Relaxed structures from a DFT study of interstitial H near the interface of amorphous Al2O3 on β-Ga2O3(-201)

They can include metastable forms and reference structures, such as a clean host or a free molecule. Learned potentials proposed many of the starting structures, and made any amorphous part.

A periodic cell (Al96Ga120HO324, charge -1), relaxed in HSE06:
541
Lattice="10.9108 10.5813 0 -10.2616 10.5813 0 0 0 25.3893" pbc="T T T"
Al 0.458 9.924 0.015
Al 0.78 20.528 0.019
Ga -4.621 8.688 0.125
Ga 5.956 8.702 0.102
Ga 3.99 17.25 0.214
Ga 1.629 4.305 0.335
Ga 3.872 6.477 0.266
Ga -0.71 2.264 0.358
Ga -2.428 10.732 0.426
Ga 8.142 10.735 0.402
Ga -0.389 12.831 0.358
Ga 2.013 14.814 0.445
O -5.15 6.951 0.776
O 3.695 15.446 0.816
O 3.265 4.804 1
O 5.518 7.046 0.966
O -2.976 9.076 1.025
O 7.606 9.095 1.036
O 0.976 2.717 1.066
O 0.322 5.527 1.123
O -5.826 9.943 1.105
O 4.774 9.993 1.103
O 1.32 13.238 1.071
O 0.725 16.091 1.07
O -2.234 6.144 1.17
O 2.688 7.605 1.236
O -0.661 11.042 1.172
O 9.914 11.053 1.166
O -6.384 12.474 1.25
O 4.209 12.508 1.238
O -4.048 14.595 1.16
O 6.527 14.605 1.159
O -1.852 16.721 1.191
O -0.079 8.484 1.302
O -8.745 10.438 1.314
O 1.86 10.401 1.302
O -3.618 12.006 1.267
O 6.978 12.031 1.262
O 2.932 18.279 1.296
O 0.226 19.08 1.319
O -1.775 3.387 1.428
O -1.42 13.965 1.443
Ga -4.129 5.895 2.006
Ga 3.239 9.225 2.097
Ga -5.955 14.318 2.142
Ga 4.666 14.348 2.074
Ga -3.767 16.477 2.086
Ga 1.079 7.157 2.191
Ga -1.893 8.016 2.186
Ga -7.377 9.286 2.168
Ga -8.204 12.208 2.211
Ga 2.415 12.17 2.226
Ga -1.573 18.627 2.184
Ga 1.363 17.779 2.256
Ga -5.199 11.367 2.413
Ga 5.391 11.382 2.416
Ga -1.192 4.954 2.473
Ga -2.993 13.484 2.462
Ga 7.596 13.489 2.48
Ga -0.864 15.532 2.485
Ga 0.277 10.087 2.612
Ga 0.58 20.701 2.618
O 5.262 15.898 3.114
O 2.767 3.149 3.25
O 4.951 5.301 3.158
O -3.478 7.372 3.15
O 7.174 7.372 3.227
O 3.086 13.799 3.153
O -0.705 6.727 3.265
O -6.949 10.954 3.296
O 3.643 10.974 3.293
O -4.757 13.105 3.337
O 5.832 13.112 3.338
O -0.346 17.298 3.269
O -2.914 4.641 3.365
O -6.302 8.189 3.426
O 4.287 8.196 3.433
O 1.503 8.808 3.386
O -1.324 9.455 3.437
O -2.591 15.227 3.363
O 2.402 16.614 3.435
O 1.808 19.423 3.413
O 0.615 1.088 3.473
O 2.068 6.031 3.455
O 9.264 9.463 3.456
O -4.131 10.258 3.513
O 6.454 10.264 3.516
O 0.95 11.649 3.468
O -0.069 3.935 3.592
O -1.941 12.353 3.601
O 8.644 12.354 3.612
O 0.268 14.508 3.582
Ga 3.785 6.498 3.952
Ga -4.604 8.54 4.013
Ga 5.992 8.542 4.013
Ga 4.113 17.078 3.953
Ga 1.66 4.35 4.07
Ga -2.463 10.684 4.145
Ga -0.25 12.838 4.135
Ga 1.991 14.94 4.069
Ga -0.582 2.27 4.151
Ga 8.118 10.688 4.156
Ga -0.823 6.88 5.127
Ga -7.067 11.106 5.146
Ga 3.527 11.098 5.144
Ga -0.501 17.466 5.134
Ga -3.016 4.768 5.207
Ga 1.396 8.943 5.225
Ga -4.879 13.227 5.194
Ga 5.711 13.227 5.194
Ga -2.695 15.35 5.213
Ga 1.711 19.537 5.251
O -1.318 5.212 5.74
O 0.853 7.282 5.748
O -5.366 11.54 5.715
O 5.222 11.542 5.721
O -3.183 13.664 5.749
O -0.99 15.79 5.727
O 1.181 17.863 5.745
O -7.516 9.436 5.754
O 3.07 9.434 5.751
O 7.402 13.667 5.759
O 1.503 4.484 5.944
O 3.677 6.604 5.87
O -4.717 8.706 5.9
O 5.871 8.708 5.904
O 1.831 15.066 5.937
O 4.002 17.183 5.866
O -0.709 2.386 6.004
O -4.164 5.955 5.964
O -1.966 8.049 5.96
O 0.225 10.153 5.984
O -2.566 10.834 5.99
O 8.018 10.837 6.001
O -8.19 12.285 5.989
O 2.4 12.289 5.972
O -0.379 12.963 5.989
O -6.022 14.415 5.966
O 4.561 14.416 5.957
O -3.838 16.535 5.971
O -1.636 18.632 5.973
O 0.543 20.743 6.002
Ga -6.481 8.353 6.939
Ga 4.104 8.351 6.938
Ga 5.184 15.964 6.947
Ga 0.509 1.134 6.994
Ga 2.685 3.251 6.978
Ga -0.289 4.144 6.989
Ga 4.858 5.383 6.95
Ga 1.907 6.232 6.955
Ga -3.525 7.49 6.96
Ga 7.06 7.491 6.963
Ga -1.343 9.585 6.979
Ga 9.239 9.59 6.994
Ga -4.326 10.482 6.968
Ga 6.259 10.482 6.973
Ga 0.838 11.709 6.976
Ga -2.148 12.606 7.005
Ga 8.436 12.61 7.016
Ga 3.011 13.83 6.975
Ga 0.036 14.722 6.981
Ga 2.232 16.814 6.956
O 0.92 2.904 8.002
O -1.853 3.576 8.013
O 3.111 5.028 7.994
O 0.353 5.664 8.005
O -5.306 7.129 7.98
O 5.281 7.129 7.982
O 2.531 7.783 7.954
O -3.124 9.233 7.991
O 7.462 9.233 7.998
O -5.868 9.896 7.974
O 4.716 9.895 7.975
O -0.94 11.359 8
O 9.642 11.362 8.012
O -3.712 12.029 7.994
O 6.872 12.03 8.003
O 1.247 13.484 7.993
O -1.527 14.156 8.002
O 3.434 15.608 7.992
O 0.676 16.244 7.998
O 2.855 18.365 7.953
O -2.498 6.427 8.226
O -0.312 8.527 8.227
O -8.716 10.646 8.232
O 1.87 10.648 8.223
O -6.534 12.773 8.22
O 4.051 12.773 8.218
O -4.362 14.902 8.223
O 6.221 14.903 8.223
O -2.171 17.006 8.226
O 0.015 19.106 8.232
Ga -3.005 4.764 8.804
Ga -0.802 6.851 8.792
Ga 1.388 8.961 8.769
Ga -7.017 11.088 8.762
Ga 3.568 11.087 8.761
Ga -4.851 13.227 8.789
Ga 5.733 13.228 8.792
Ga -2.677 15.342 8.802
Ga -0.477 17.43 8.792
Ga 1.713 19.541 8.775
Ga -5.407 7.251 9.845
Ga 5.179 7.251 9.847
Ga 0.796 3.042 9.859
Ga 2.988 5.15 9.861
Ga -3.231 9.361 9.852
Ga 7.355 9.362 9.859
Ga -1.057 11.488 9.856
Ga 9.527 11.49 9.867
Ga 1.122 13.622 9.852
Ga 3.313 15.731 9.86
O 0.312 1.357 10.41
O 2.496 3.469 10.406
O 4.679 5.586 10.435
O -3.719 7.685 10.422
O 6.868 7.684 10.424
O -1.542 9.808 10.413
O 9.044 9.808 10.418
O 0.637 11.938 10.403
O 2.82 14.05 10.404
O 5.003 16.167 10.434
O -0.361 4.233 10.642
O -6.57 8.433 10.628
O 4.017 8.433 10.629
O 1.266 9.086 10.632
O -4.39 10.565 10.618
O 6.196 10.567 10.622
O -7.131 11.213 10.625
O 3.455 11.213 10.624
O -2.213 12.686 10.637
O 8.371 12.688 10.645
O -0.036 14.813 10.637
O 1.59 19.666 10.636
O -3.106 4.89 10.674
O 1.839 6.334 10.676
O -0.908 6.987 10.66
O -4.957 13.347 10.655
O 5.627 13.349 10.657
O -2.779 15.469 10.672
O 2.163 16.915 10.675
O -0.583 17.568 10.661
Ga -5.938 9.982 11.626
Ga 4.647 9.982 11.627
Ga -8.903 10.859 11.628
Ga 1.683 10.859 11.624
Ga -3.774 12.106 11.646
Ga -1.915 3.655 11.66
Ga 0.264 5.764 11.687
Ga -2.691 6.632 11.71
Ga 2.462 7.872 11.665
Ga -0.496 8.735 11.663
Ga 6.81 12.107 11.651
Ga -6.723 12.99 11.662
Ga 3.862 12.991 11.662
Ga -1.589 14.234 11.656
Ga -4.556 15.109 11.709
Ga 6.028 15.11 11.711
Ga 0.588 16.344 11.686
Ga -2.365 17.212 11.71
Ga 2.786 18.452 11.667
Ga -0.172 19.316 11.666
O 0.12 10.291 12.617
O -8.276 12.394 12.63
O 2.309 12.394 12.628
O 0.443 20.873 12.62
O -4.262 6.072 12.697
O -2.06 8.18 12.656
O -7.709 9.611 12.668
O 2.877 9.611 12.669
O -5.527 11.754 12.714
O 5.058 11.756 12.717
O -3.327 13.88 12.737
O 7.256 13.882 12.741
O -6.133 14.543 12.656
O 4.451 14.543 12.658
O -3.936 16.652 12.697
O -1.735 18.761 12.658
O -0.871 2.581 12.838
O -1.464 5.421 12.774
O 0.685 7.541 12.788
O -4.901 8.913 12.839
O 5.686 8.914 12.839
O -2.739 11.029 12.84
O 7.846 11.029 12.844
O -0.546 13.161 12.835
O -1.138 16.002 12.771
O 1.01 18.122 12.789
O 1.3 4.68 12.858
O 1.624 15.26 12.858
O 3.467 6.847 12.956
O 3.791 17.427 12.958
Ga -1.041 11.483 13.348
Ga 0.824 3.002 13.391
Ga -3.217 9.354 13.417
Ga 7.369 9.354 13.42
Ga 9.544 11.484 13.351
Ga 1.148 13.581 13.39
Ga 2.969 5.151 13.455
Ga -5.421 7.272 13.467
Ga 5.166 7.273 13.466
Ga 3.292 15.732 13.458
Al -7.795 9.733 14.437
Al 2.794 9.732 14.438
Al -5.592 11.79 14.519
Al 4.993 11.791 14.523
Al -3.369 13.962 14.537
Al 7.215 13.963 14.541
Al -1.442 5.497 14.597
Al 0.561 7.646 14.604
Al -1.118 16.081 14.594
Al 0.884 18.229 14.604
O -6.139 10.152 14.936
O 4.449 10.152 14.937
O -3.964 12.34 14.993
O 6.621 12.342 14.998
O -2.037 3.879 15.072
O 0.192 5.978 15.116
O -8.966 10.829 15.139
O 1.623 10.826 15.143
O -1.709 14.461 15.064
O 0.516 16.56 15.114
O 0.739 2.91 15.217
O 2.161 8.24 15.162
O -1.172 11.558 15.184
O 9.41 11.562 15.185
O 1.064 13.486 15.216
O -4.588 15.112 15.208
O 5.997 15.112 15.217
O 2.484 18.823 15.161
O 2.882 5.043 15.261
O -2.566 6.677 15.318
O -5.239 7.372 15.31
O 5.348 7.374 15.31
O -3.317 9.49 15.256
O 7.266 9.492 15.259
O 3.205 15.621 15.265
O -2.243 17.26 15.316
O -0.6 8.758 15.405
O -6.733 12.889 15.357
O 3.853 12.888 15.365
O -0.278 19.339 15.404
Al -4.143 6.072 15.926
Al -3.82 16.651 15.919
Al -8.407 12.293 16.005
Al 2.179 12.29 16.012
Al -2.953 11.262 16.114
Al 7.631 11.26 16.118
Al -6.198 14.479 16.102
Al 4.388 14.478 16.11
Al -0.94 2.736 16.212
Al -5.019 9.054 16.163
Al 5.566 9.055 16.168
Al -0.083 10.359 16.174
Al 10.497 10.36 16.174
Al -0.616 13.317 16.207
Al -2.127 8.295 16.432
Al 8.457 8.299 16.436
Al 1.692 15.743 16.449
Al 1.368 5.162 16.45
Al 2.334 8.317 16.969
O -4.627 10.707 17.045
O -2.289 12.857 17.037
Al 2.656 18.9 16.967
O 0.108 1.377 17.118
O 5.96 10.711 17.053
O 0.434 11.957 17.121
O 8.296 12.847 17.052
O -0.094 4.175 17.186
O -1.872 10.213 17.239
O 8.718 10.211 17.237
O 0.233 14.754 17.18
O 1.5 6.79 17.346
O -3.837 8.079 17.339
O 6.749 8.086 17.344
O -6.64 9.045 17.25
O 3.946 9.049 17.251
O 1.823 17.371 17.343
O 2.664 4.188 17.427
O -3.65 5.249 17.397
O 2.989 14.77 17.434
O -3.334 15.837 17.394
O 1.36 20.049 17.447
O 1.038 9.467 17.45
O -7.661 11.611 17.537
O 2.926 11.612 17.549
O -1.279 7.194 17.708
O -5.164 14.104 17.66
O 5.422 14.101 17.672
O -0.957 17.774 17.709
Al -6.174 10.716 17.905
Al 4.414 10.715 17.916
Al -3.285 13.985 18.08
Al 7.303 13.983 18.087
Al -9.188 11.015 18.283
Al 1.398 11.011 18.291
Al -2.37 5.939 18.368
Al -2.061 16.529 18.369
Al 3.818 4.119 18.725
Al 0.325 7.416 18.703
Al 4.14 14.693 18.734
Al 0.647 17.994 18.696
Al -2.477 11.099 18.824
Al 8.119 11.11 18.827
Al -0.362 4.101 18.921
Al -0.048 14.685 18.91
O -2.116 4.246 18.973
O -1.798 14.835 18.964
Al -3.963 8.257 19.115
Al 6.617 8.267 19.122
O -3.639 12.478 19.135
O 6.95 12.49 19.162
O 0.098 5.747 19.563
O 2.092 7.9 19.627
O -5.897 11.011 19.65
O 0.429 16.323 19.557
O 2.423 18.478 19.619
O 4.163 5.566 19.661
O -3.109 6.794 19.723
O -5.669 8.33 19.71
O 4.906 8.327 19.705
O -3.048 9.62 19.707
O 7.549 9.625 19.702
O 4.693 11.015 19.663
O 4.493 16.139 19.669
O -2.79 17.384 19.728
O 0.474 2.866 19.85
O -0.292 8.591 19.918
O -9.098 10.744 19.947
O -1.138 11.264 19.901
O 9.47 11.266 19.891
O 0.775 13.453 19.855
O 0.037 19.161 19.922
O 1.472 10.755 19.959
O -6.774 13.504 19.975
O 3.798 13.514 20.001
Al 3.592 7.172 20.138
Al 3.925 17.752 20.121
Al -5.044 12.645 20.254
Al 5.538 12.636 20.28
Al 1.951 3.068 20.824
Al -6.183 9.709 20.786
Al 4.427 9.701 20.801
Al 2.248 13.648 20.819
Al 1.55 19.684 20.84
Al -0.053 1.274 20.904
Al 1.222 9.095 20.858
Al -1.535 9.599 20.869
Al 9.057 9.601 20.873
Al 0.25 11.852 20.909
O -4.419 14.292 20.924
O 6.123 14.29 20.97
Al 5.011 5.274 21.325
Al 0.325 5.814 21.317
Al 5.345 15.87 21.344
Al 0.624 16.397 21.308
Al -2.606 6.49 21.402
Al -2.309 17.078 21.411
O 1.654 4.652 21.646
O 1.972 15.24 21.663
O -1.354 5.236 21.845
O 4.048 6.84 21.825
O -6.508 6.851 21.802
O -7.68 9.412 21.756
O 2.92 9.436 21.765
O -1.047 15.816 21.838
O 1.564 1.808 21.939
O -1.963 8.036 21.915
O -0.001 10.24 21.923
O -4.858 12.04 21.947
O -1.62 18.606 21.928
O 0.341 20.816 21.914
O 0.878 7.341 21.993
O 5.601 9.291 22.033
O 5.726 12.043 21.975
O 1.869 12.414 21.958
O 1.216 17.892 22.002
O -4.191 6.238 22.075
O 6.369 6.233 22.074
O -5.064 9.316 22.081
O -1.088 2.212 22.242
O -0.79 12.789 22.242
O -2.456 10.528 22.339
O 8.155 10.549 22.314
O 4.201 4.275 22.606
Al -4.12 10.642 22.749
Al 6.493 10.629 22.738
Al -4.677 13.692 22.729
Al -5.122 7.642 22.822
Al 5.922 13.705 22.764
O 4.597 14.978 22.76
Al -1.7 3.731 22.913
Al 5.44 7.635 22.868
Al -1.4 14.314 22.902
Al 2.633 4.761 23.173
Al -1.011 11.229 23.219
Al 9.593 11.227 23.214
Al 2.959 15.35 23.162
O -3.404 3.691 23.488
Al -7.492 9.395 23.548
O -3.101 14.267 23.474
Al 3.084 9.444 23.566
Al 1.742 1.702 23.663
Al 0.894 7.347 23.735
Al -2.003 8.328 23.658
Al 2.039 12.32 23.682
Al 1.292 17.949 23.733
Al -1.643 18.869 23.677
O 6.923 7.941 24.003
O -3.702 7.982 23.98
O 2.117 3.353 24.138
O -7.211 11.089 24.092
O 3.355 11.152 24.107
O 2.353 14.01 24.144
O 1.776 5.907 24.221
O -0.815 7.072 24.243
O -6.339 8.144 24.18
O 4.354 8.386 24.178
O 1.506 8.925 24.248
O 2.514 16.72 24.21
O -0.401 17.62 24.248
H 4.321 5.908 24.263
O 1.843 19.527 24.261
O 0.24 1.018 24.352
O -0.864 4.157 24.431
O -1.187 9.741 24.405
O 9.411 9.726 24.397
O 0.548 11.609 24.357
O -5.013 12.992 24.391
O 5.585 13.007 24.411
O -0.55 14.735 24.413
O -4.408 10.499 24.501
O 6.236 10.529 24.5
O -2.014 12.265 24.696
O 8.593 12.263 24.681
Al -5.789 11.551 25.142
Al 4.813 11.553 25.142
Al -3.475 13.464 25.133
Al 7.138 13.454 25.149
Al -1.037 5.681 25.298
Al -0.683 16.24 25.307
